Relaxed structures from a DFT study of the Ge vacancy at the 90° Shockley partial in Ge (Fd-3m)

They can include metastable forms and reference structures, such as a clean host or a free molecule. Learned potentials proposed many of the starting structures, and made any amorphous part.

The defect in the dipole's cell (Ge575), relaxed in r2SCAN:
575
Lattice="19.6782 -19.7375 0.0104 21.9969 19.7375 -0.0297 0 0 16.0607" pbc="T T T"
Ge 20.497 -16.853 0.034
Ge 22.78 -16.015 0.024
Ge 15.72 -13.574 0.029
Ge 22.692 -13.556 0.013
Ge 18.041 -12.742 0.023
Ge 24.973 -12.687 0.004
Ge 11.008 -10.303 0.025
Ge 18.015 -10.272 0.014
Ge 13.343 -9.457 0.003
Ge 20.339 -9.45 0.005
Ge 20.376 -6.985 0.001
Ge 15.732 -6.158 0.002
Ge 8.61 -6.146 0.017
Ge 8.525 -3.668 0.005
Ge 15.839 -3.686 -0.001
Ge 36.266 -3.747 0.031
Ge 3.818 -2.879 0.033
Ge 18.214 -2.875 -0.006
Ge 18.54 -0.422 0.001
Ge 35.498 2.821 0.038
Ge 7.67 2.92 -0.002
Ge 21.165 2.872 -0.008
Ge 14.36 3.024 0.009
Ge 23.515 3.697 -0.007
Ge 37.809 3.695 0.017
Ge 16.663 3.773 -0.006
Ge 30.667 6.051 0.03
Ge 16.719 6.211 -0.004
Ge 23.615 6.16 -0.006
Ge 33 6.925 0.01
Ge 19.026 7.012 -0.008
Ge 25.958 6.965 0.001
Ge 25.984 9.436 0
Ge 19.041 9.461 -0.001
Ge 28.318 10.248 0.016
Ge 14.444 10.277 0.008
Ge 21.346 10.284 -0.006
Ge 14.406 12.72 0.033
Ge 21.305 12.742 -0.002
Ge 28.289 12.731 0.004
Ge 16.691 13.546 0.011
Ge 23.612 13.563 -0.002
Ge 23.51 16.023 0.004
Ge 18.854 16.845 0.02
Ge 3.48 -0.415 0.098
Ge 38.172 -0.44 0.074
Ge 1.11 0.416 0.058
Ge 35.785 0.353 0.08
Ge 7.946 0.45 0.08
Ge 30.655 3.531 0.072
Ge 13.929 0.645 0.269
Ge 11.607 0.651 1.302
Ge 11.042 3.005 1.838
Ge 12.197 -6.084 1.948
Ge 12.234 -3.577 1.877
Ge 29.205 -0.519 1.887
Ge 24.396 0.398 1.913
Ge 8.715 7.077 1.929
Ge 17.034 -16.846 2.048
Ge 19.331 -16.012 2.041
Ge 19.23 -13.554 2.028
Ge 26.123 -13.52 1.996
Ge 14.519 -12.774 2.038
Ge 21.534 -12.728 2.018
Ge 14.51 -10.283 2.021
Ge 21.504 -10.269 2.009
Ge 28.376 -10.234 1.967
Ge 16.846 -9.452 2.025
Ge 30.688 -9.472 1.98
Ge 9.839 -9.443 2.035
Ge 23.809 -9.434 2.003
Ge 16.881 -6.974 2.022
Ge 23.847 -6.981 1.995
Ge 30.671 -7.044 1.971
Ge 9.843 -6.93 2.019
Ge 19.227 -6.162 2.011
Ge 26.161 -6.163 1.979
Ge 32.91 -6.129 2.006
Ge 5.027 -3.691 2.045
Ge 19.34 -3.695 2.011
Ge 26.28 -3.711 1.969
Ge 32.84 -3.637 1.996
Ge 21.693 -2.87 1.992
Ge 28.614 -2.928 1.973
Ge 35.128 -2.891 2.043
Ge 14.681 -2.814 1.984
Ge 22.008 -0.419 1.976
Ge 17.501 0.428 2.029
Ge 39.339 0.428 2.026
Ge 4.26 2.889 2.024
Ge 17.724 2.886 2.004
Ge 24.681 2.853 1.984
Ge 27.078 3.628 1.982
Ge 34.224 3.587 2.037
Ge 20.048 3.708 2
Ge 6.506 3.773 1.982
Ge 13.272 3.902 1.989
Ge 27.138 6.112 1.993
Ge 34.181 6.088 2.021
Ge 20.147 6.166 1.998
Ge 13.296 6.309 1.999
Ge 29.502 6.898 2.044
Ge 15.603 7.049 2.001
Ge 22.469 6.993 1.999
Ge 29.512 9.41 2.02
Ge 15.6 9.482 2.008
Ge 22.498 9.456 2.002
Ge 17.896 10.291 2.004
Ge 24.821 10.275 2.004
Ge 17.851 12.735 2.009
Ge 24.79 12.744 2.007
Ge 20.14 13.561 2.007
Ge 27.112 13.575 2.01
Ge 20.033 16.012 2.009
Ge 22.314 16.849 2.007
Ge 21.993 19.311 2.023
Ge 7.349 -2.828 2.05
Ge 34.494 -0.495 2.056
Ge 15.184 -0.381 2.079
Ge 4.657 0.436 2.102
Ge 31.851 2.695 2.1
Ge 7.074 -0.355 2.204
Ge 31.741 0.188 2.453
Ge 11.74 -0.354 3.608
Ge 27.871 0.34 3.82
Ge 11.128 -2.764 3.912
Ge 25.492 -0.433 3.915
Ge 9.885 3.857 3.859
Ge 9.871 6.284 3.913
Ge 20.505 -16.848 4.048
Ge 22.785 -16.008 4.041
Ge 15.738 -13.564 4.041
Ge 22.687 -13.556 4.027
Ge 18.056 -12.736 4.036
Ge 24.975 -12.725 4.015
Ge 11.008 -10.299 4.042
Ge 18.028 -10.271 4.026
Ge 24.94 -10.28 4.007
Ge 27.232 -9.46 3.986
Ge 13.337 -9.424 4.02
Ge 20.35 -9.45 4.018
Ge 20.388 -6.987 4.011
Ge 27.24 -7.032 3.991
Ge 13.352 -6.919 3.992
Ge 29.549 -6.298 3.993
Ge 22.711 -6.157 4.001
Ge 8.68 -6.058 4.037
Ge 15.716 -6.125 4.027
Ge 29.583 -3.895 3.993
Ge 22.831 -3.698 3.989
Ge 36.287 -3.735 4.036
Ge 15.794 -3.643 4.03
Ge 8.666 -3.534 4.03
Ge 3.791 -2.888 4.042
Ge 18.192 -2.857 4.019
Ge 25.165 -2.879 3.969
Ge 38.201 -0.425 3.999
Ge 1.128 0.425 4.035
Ge 20.898 0.417 4.013
Ge 35.812 0.401 3.955
Ge 28.225 2.787 4.007
Ge 14.296 2.913 3.973
Ge 21.177 2.873 4.001
Ge 35.511 2.863 4.035
Ge 7.618 3.02 4.017
Ge 16.608 3.719 4.005
Ge 23.529 3.694 3.988
Ge 37.826 3.709 4.025
Ge 16.697 6.174 4.004
Ge 23.627 6.162 3.998
Ge 33.005 6.931 4.032
Ge 19.008 6.989 4.003
Ge 25.974 6.97 3.995
Ge 12.158 7.083 4
Ge 19.032 9.441 4.003
Ge 12.146 9.507 3.999
Ge 26.003 9.452 4.004
Ge 14.441 10.311 3.994
Ge 21.336 10.272 4.009
Ge 28.342 10.285 4.016
Ge 21.298 12.73 4.011
Ge 14.404 12.758 3.995
Ge 28.337 12.785 4.011
Ge 16.696 13.557 4.012
Ge 23.601 13.553 4.011
Ge 23.492 16.012 4.012
Ge 18.872 16.857 4.009
Ge 3.46 -0.423 4.052
Ge 18.518 -0.404 4.073
Ge 14.038 0.449 4.058
Ge 30.671 3.508 4.119
Ge 30.67 6.037 4.071
Ge 31.8 -2.971 4.151
Ge 8.04 0.63 4.306
Ge 31.308 -0.632 4.801
Ge 10.354 0.64 5.344
Ge 28.966 -0.631 5.753
Ge 24.401 0.412 5.948
Ge 10.921 2.983 5.867
Ge 8.729 7.048 5.949
Ge 19.225 -13.561 6.048
Ge 26.119 -13.51 6.037
Ge 14.556 -12.733 6.048
Ge 21.529 -12.737 6.038
Ge 14.529 -10.256 6.026
Ge 21.494 -10.279 6.029
Ge 28.383 -10.256 5.988
Ge 23.798 -9.452 6.015
Ge 30.683 -9.457 6.021
Ge 9.837 -9.444 6.049
Ge 16.863 -9.44 6.031
Ge 16.896 -6.97 6.022
Ge 23.822 -7.003 6.012
Ge 30.681 -7.037 6.023
Ge 9.841 -6.938 6.043
Ge 19.239 -6.159 6.016
Ge 26.128 -6.197 5.998
Ge 12.19 -6.088 6.016
Ge 26.199 -3.759 5.994
Ge 5.01 -3.714 6.038
Ge 19.357 -3.697 6.009
Ge 12.22 -3.584 5.988
Ge 28.503 -3.01 5.974
Ge 21.71 -2.868 5.997
Ge 7.311 -2.823 6.027
Ge 22.041 -0.418 5.995
Ge 34.941 -0.431 6.047
Ge 39.355 0.42 6.007
Ge 4.262 2.9 6.039
Ge 17.71 2.881 6.015
Ge 24.664 2.868 5.997
Ge 13.232 3.748 5.988
Ge 20.044 3.7 6.004
Ge 27.042 3.663 5.989
Ge 6.514 3.792 6.046
Ge 27.124 6.137 6.008
Ge 13.265 6.196 5.991
Ge 20.145 6.161 6.008
Ge 34.234 6.152 6.04
Ge 29.48 6.937 6.042
Ge 15.566 7.015 6.001
Ge 22.471 6.982 6.006
Ge 22.497 9.445 6.012
Ge 29.503 9.433 6.028
Ge 15.578 9.465 6.002
Ge 17.887 10.261 6.006
Ge 24.82 10.262 6.013
Ge 17.851 12.705 6.004
Ge 24.784 12.73 6.015
Ge 20.136 13.559 6.014
Ge 27.104 13.555 6.018
Ge 20.037 16.016 6.018
Ge 22.323 16.851 6.02
Ge 22.034 19.32 6.019
Ge 17.022 -16.854 6.067
Ge 19.323 -16.022 6.059
Ge 32.977 -6.252 6.058
Ge 32.961 -3.833 6.1
Ge 35.177 -2.904 6.052
Ge 14.635 -2.811 6.063
Ge 6.792 -0.384 6.138
Ge 4.485 0.431 6.085
Ge 17.332 0.435 6.082
Ge 34.321 3.679 6.066
Ge 14.904 -0.343 6.196
Ge 32.009 2.788 6.16
Ge 32.67 0.392 6.505
Ge 10.22 -0.389 7.627
Ge 27.949 0.344 7.829
Ge 10.847 -2.802 7.921
Ge 25.532 -0.431 7.937
Ge 9.886 3.839 7.909
Ge 22.69 -13.559 8.046
Ge 24.969 -12.693 8.036
Ge 18.021 -10.266 8.045
Ge 24.944 -10.25 8.027
Ge 13.344 -9.452 8.035
Ge 20.343 -9.446 8.037
Ge 27.246 -9.434 7.996
Ge 13.378 -6.962 8.006
Ge 20.376 -6.983 8.031
Ge 27.268 -6.993 8.006
Ge 15.734 -6.155 8.032
Ge 22.7 -6.16 8.02
Ge 29.575 -6.193 8.023
Ge 8.608 -6.147 8.049
Ge 36.323 -3.797 8.025
Ge 8.522 -3.668 8.037
Ge 15.84 -3.684 8.027
Ge 22.811 -3.697 8.014
Ge 29.612 -3.747 8.024
Ge 18.215 -2.872 8.017
Ge 25.144 -2.875 7.998
Ge 18.546 -0.42 8.019
Ge 38.342 -0.435 8.047
Ge 20.891 0.419 7.986
Ge 36.044 0.384 8.036
Ge 28.216 2.81 7.979
Ge 7.668 2.917 8.029
Ge 21.165 2.873 8.013
Ge 14.361 3.024 8.036
Ge 23.515 3.696 8.006
Ge 16.662 3.779 8.017
Ge 30.652 6.084 8.049
Ge 16.716 6.22 8.014
Ge 23.615 6.158 8.017
Ge 9.862 6.261 7.957
Ge 32.999 6.936 8.041
Ge 12.161 7.036 7.995
Ge 19.027 7.011 8.016
Ge 25.959 6.963 8.019
Ge 25.983 9.435 8.026
Ge 12.157 9.456 7.997
Ge 19.041 9.459 8.018
Ge 28.319 10.242 8.042
Ge 14.456 10.254 8.028
Ge 21.347 10.282 8.02
Ge 21.305 12.739 8.023
Ge 28.288 12.727 8.033
Ge 16.718 13.507 8.015
Ge 23.612 13.561 8.025
Ge 23.51 16.022 8.029
Ge 18.892 16.835 8.034
Ge 20.499 -16.854 8.07
Ge 22.78 -16.018 8.057
Ge 15.734 -13.561 8.063
Ge 18.052 -12.733 8.057
Ge 11.007 -10.296 8.06
Ge 31.922 -2.983 8.139
Ge 3.818 -2.881 8.062
Ge 3.481 -0.417 8.134
Ge 1.114 0.415 8.102
Ge 7.938 0.448 8.113
Ge 35.526 2.824 8.077
Ge 30.625 3.585 8.076
Ge 37.826 3.71 8.058
Ge 14.433 12.682 8.053
Ge 13.932 0.644 8.298
Ge 32.502 -0.66 8.735
Ge 11.609 0.649 9.332
Ge 34.775 -0.649 9.838
Ge 12.235 -3.576 9.909
Ge 24.341 0.408 9.944
Ge 11.044 3.002 9.868
Ge 26.118 -13.53 10.027
Ge 21.497 -10.275 10.041
Ge 28.371 -10.255 9.999
Ge 30.684 -9.502 10.011
Ge 23.8 -9.44 10.035
Ge 30.677 -7.085 10.012
Ge 23.829 -6.988 10.027
Ge 19.219 -6.167 10.04
Ge 26.139 -6.172 10.012
Ge 12.197 -6.084 9.98
Ge 19.328 -3.698 10.038
Ge 26.233 -3.718 10.008
Ge 21.677 -2.872 10.018
Ge 28.544 -2.919 10.037
Ge 14.684 -2.812 10.014
Ge 28.8 -0.454 9.96
Ge 21.974 -0.418 10.002
Ge 17.727 2.892 10.031
Ge 24.66 2.86 10.01
Ge 27.05 3.644 10.005
Ge 20.053 3.708 10.028
Ge 6.502 3.765 10.015
Ge 13.274 3.898 10.019
Ge 34.156 6.044 10.045
Ge 27.128 6.123 10.023
Ge 20.147 6.168 10.028
Ge 13.299 6.303 10.027
Ge 15.607 7.04 10.031
Ge 22.471 6.99 10.028
Ge 8.711 7.061 9.96
Ge 15.609 9.468 10.038
Ge 22.495 9.455 10.033
Ge 17.904 10.278 10.031
Ge 24.82 10.272 10.034
Ge 17.864 12.718 10.034
Ge 24.786 12.742 10.039
Ge 20.148 13.555 10.037
Ge 27.109 13.571 10.042
Ge 20.047 16.006 10.04
Ge 22.324 16.846 10.04
Ge 17.034 -16.859 10.088
Ge 19.329 -16.019 10.078
Ge 19.226 -13.561 10.063
Ge 14.498 -12.798 10.067
Ge 21.529 -12.733 10.051
Ge 14.498 -10.3 10.051
Ge 16.837 -9.463 10.055
Ge 9.836 -9.444 10.069
Ge 16.874 -6.982 10.052
Ge 9.842 -6.93 10.052
Ge 32.967 -6.301 10.093
Ge 32.953 -3.888 10.129
Ge 5.021 -3.693 10.078
Ge 35.217 -3.039 10.052
Ge 7.345 -2.829 10.083
Ge 15.193 -0.38 10.107
Ge 4.644 0.43 10.145
Ge 17.514 0.431 10.054
Ge 39.341 0.414 10.088
Ge 4.256 2.884 10.058
Ge 34.164 3.522 10.065
Ge 29.493 6.899 10.08
Ge 29.508 9.411 10.056
Ge 21.994 19.306 10.075
Ge 7.065 -0.358 10.24
Ge 31.702 2.763 10.156
Ge 31.088 0.358 10.395
Ge 11.747 -0.354 11.638
Ge 11.13 -2.763 11.943
Ge 27.653 0.383 11.93
Ge 9.886 3.851 11.89
Ge 9.87 6.275 11.944
Ge 24.969 -12.733 12.045
Ge 24.931 -10.29 12.037
Ge 20.335 -9.463 12.049
Ge 27.223 -9.474 12.012
Ge 20.371 -7 12.042
Ge 27.223 -7.049 12.016
Ge 13.349 -6.928 12.023
Ge 29.53 -6.32 12.01
Ge 22.69 -6.167 12.032
Ge 29.561 -3.918 12.015
Ge 22.794 -3.71 12.021
Ge 25.112 -2.886 12.005
Ge 25.349 -0.43 11.988
Ge 38.114 -0.448 12.034
Ge 35.676 0.318 11.973
Ge 28.156 2.807 12.049
Ge 14.299 2.913 12.004
Ge 21.176 2.874 12.037
Ge 7.619 3.015 12.047
Ge 16.612 3.718 12.038
Ge 23.528 3.694 12.029
Ge 16.699 6.174 12.04
Ge 23.626 6.162 12.034
Ge 19.01 6.991 12.038
Ge 25.974 6.969 12.036
Ge 12.159 7.068 12.031
Ge 19.03 9.445 12.044
Ge 12.15 9.486 12.03
Ge 26.001 9.451 12.04
Ge 21.336 10.272 12.044
Ge 28.335 12.784 12.045
Ge 23.598 13.552 12.047
Ge 18.893 16.847 12.047
Ge 20.5 -16.855 12.085
Ge 22.78 -16.015 12.074
Ge 15.71 -13.599 12.071
Ge 22.681 -13.564 12.059
Ge 18.033 -12.759 12.067
Ge 11.001 -10.317 12.072
Ge 18.013 -10.29 12.057
Ge 13.328 -9.438 12.05
Ge 8.679 -6.059 12.069
Ge 15.712 -6.131 12.058
Ge 36.338 -3.792 12.076
Ge 15.793 -3.646 12.062
Ge 8.665 -3.534 12.061
Ge 31.791 -3.031 12.118
Ge 3.786 -2.89 12.08
Ge 18.19 -2.859 12.051
Ge 3.442 -0.427 12.101
Ge 18.519 -0.404 12.109
Ge 1.101 0.416 12.097
Ge 14.045 0.449 12.088
Ge 20.899 0.417 12.058
Ge 35.457 2.793 12.056
Ge 37.783 3.667 12.051
Ge 30.644 6.037 12.129
Ge 32.986 6.902 12.062
Ge 14.46 10.249 12.055
Ge 28.341 10.282 12.053
Ge 14.441 12.672 12.079
Ge 21.294 12.731 12.05
Ge 16.716 13.512 12.051
Ge 23.486 16.011 12.052
Ge 30.599 3.511 12.219
Ge 8.043 0.626 12.338
Ge 31.252 -0.676 12.641
Ge 10.359 0.639 13.373
Ge 28.936 -0.65 13.703
Ge 10.923 2.982 13.899
Ge 28.38 -10.259 14.015
Ge 23.789 -9.461 14.043
Ge 30.682 -9.47 14.043
Ge 23.809 -7.014 14.039
Ge 30.674 -7.048 14.037
Ge 19.228 -6.171 14.049
Ge 26.112 -6.207 14.02
Ge 12.19 -6.091 14.045
Ge 26.168 -3.773 14.01
Ge 19.346 -3.705 14.046
Ge 12.221 -3.586 14.018
Ge 28.461 -3.022 13.979
Ge 21.698 -2.874 14.04
Ge 24.373 0.412 14.048
Ge 24.655 2.867 14.049
Ge 13.234 3.745 14.021
Ge 20.046 3.7 14.042
Ge 13.267 6.193 14.026
Ge 20.145 6.162 14.044
Ge 8.728 7.045 13.978
Ge 15.572 7 14.049
Ge 22.471 6.982 14.043
Ge 22.496 9.446 14.047
Ge 24.82 10.262 14.049
Ge 24.784 12.73 14.049
Ge 16.997 -16.872 14.094
Ge 19.304 -16.037 14.087
Ge 19.211 -13.575 14.077
Ge 26.118 -13.511 14.066
Ge 14.514 -12.788 14.076
Ge 21.518 -12.748 14.067
Ge 14.506 -10.293 14.055
Ge 21.485 -10.29 14.059
Ge 9.835 -9.45 14.078
Ge 16.844 -9.464 14.061
Ge 16.884 -6.987 14.053
Ge 9.841 -6.941 14.072
Ge 32.963 -6.26 14.085
Ge 32.917 -3.829 14.115
Ge 5.009 -3.714 14.071
Ge 35.169 -2.962 14.055
Ge 7.311 -2.824 14.059
Ge 14.636 -2.812 14.095
Ge 34.782 -0.531 14.101
Ge 22.022 -0.423 14.061
Ge 4.492 0.431 14.117
Ge 17.334 0.434 14.119
Ge 39.234 0.392 14.073
Ge 4.264 2.899 14.069
Ge 17.712 2.88 14.05
Ge 34.235 3.555 14.093
Ge 27.032 3.662 14.06
Ge 6.516 3.791 14.076
Ge 27.119 6.136 14.057
Ge 34.18 6.068 14.066
Ge 29.475 6.935 14.099
Ge 15.586 9.444 14.064
Ge 29.5 9.432 14.07
Ge 17.886 10.265 14.055
Ge 17.846 12.713 14.068
Ge 20.131 13.563 14.058
Ge 27.104 13.555 14.051
Ge 20.028 16.021 14.07
Ge 22.314 16.852 14.065
Ge 21.962 19.314 14.074
Ge 6.796 -0.384 14.17
Ge 14.905 -0.343 14.228
Ge 31.916 2.565 14.228
Ge 32.42 -0.036 14.661
Ge 10.225 -0.388 15.654
Ge 28.1 0.296 15.882
Ge 9.888 3.843 15.939
Ge 27.254 -9.42 16.021
Ge 13.377 -6.966 16.035
Ge 27.278 -6.973 16.023
Ge 29.59 -6.17 16.026
Ge 22.821 -3.699 16.05
Ge 29.663 -3.709 15.985
Ge 25.16 -2.878 16.031
Ge 10.85 -2.802 15.95
Ge 31.87 -2.617 15.965
Ge 25.617 -0.443 15.987
Ge 20.882 0.418 16.041
Ge 28.246 2.778 16.027
Ge 9.862 6.267 15.988
Ge 12.161 7.042 16.027
Ge 12.152 9.466 16.03
Ge 24.95 -10.242 16.054
Ge 22.704 -6.161 16.051
